Relaxed crystal structures

BiInS (C2/m), relaxed in r2SCAN+rVV10:
{"group": "C2/m", "cell": {"a": 12.484, "b": 4.084, "c": 7.803, "beta": 115.59}, "sites": [["Bi", "4i", 0.1512, 0, 0.4435], ["In", "4i", 0.1706, 0, 0.0924], ["S", "4i", 0.3873, 0, 0.1292]]}

BiInO3 (R3c), relaxed in r2SCAN+rVV10:
{"group": "R3c", "cell": {"a": 5.844, "c": 14.446}, "sites": [["Bi", "6a", 0, 0, 0], ["In", "6a", 0, 0, 0.2194], ["O", "18b", 0.4238, 0.0347, 0.9448]]}

Li3InBi2 (I-42d), relaxed in r2SCAN+rVV10:
{"group": "I-42d", "cell": {"a": 6.762, "c": 13.466}, "sites": [["In", "4a", 0, 0, 0], ["Li", "4b", 0, 0, 0.5], ["Li", "8c", 0, 0, 0.2421], ["Bi", "8d", 0.2584, 0.25, 0.125]]}

InAl2BiSb2 (P3m1), relaxed in r2SCAN+rVV10:
{"group": "P3m1", "cell": {"a": 4.471, "c": 11.024}, "sites": [["In", "1a", 0, 0, 0], ["Sb", "1a", 0, 0, 0.2556], ["Al", "1b", "1/3", "2/3", 0.3304], ["Sb", "1b", "1/3", "2/3", 0.5734], ["Al", "1c", "2/3", "1/3", 0.6487], ["Bi", "1c", "2/3", "1/3", 0.8963]]}

InAl2BiSb2 (I-4m2), relaxed in r2SCAN+rVV10:
{"group": "I-4m2", "cell": {"a": 4.475, "c": 19.039}, "sites": [["In", "2a", 0, 0, 0], ["Sb", "4f", 0, 0.5, 0.0891], ["Al", "4e", 0, 0, 0.3333], ["Bi", "2d", 0, 0.5, 0.75]]}

InAl2BiSb2 (P-4m2), relaxed in r2SCAN+rVV10:
{"group": "P-4m2", "cell": {"a": 4.476, "c": 19.046}, "sites": [["Sb", "1a", 0, 0, 0], ["In", "2g", 0, 0.5, 0.0882], ["Sb", "2f", 0.5, 0.5, 0.1773], ["Al", "2g", 0, 0.5, 0.7451], ["Bi", "2e", 0, 0, 0.3381], ["Al", "2g", 0, 0.5, 0.4212], ["Sb", "1c", 0.5, 0.5, 0.5]]}

InAl2BiSb2 (Imm2), relaxed in r2SCAN+rVV10:
{"group": "Imm2", "cell": {"a": 4.467, "b": 4.48, "c": 19.061}, "sites": [["In", "2a", 0, 0, 0], ["Al", "2a", 0, 0, 0.3241], ["Al", "2a", 0, 0, 0.6665], ["Bi", "2b", 0, 0.5, 0.4063], ["Sb", "2b", 0, 0.5, 0.0887], ["Sb", "2b", 0, 0.5, 0.7452]]}
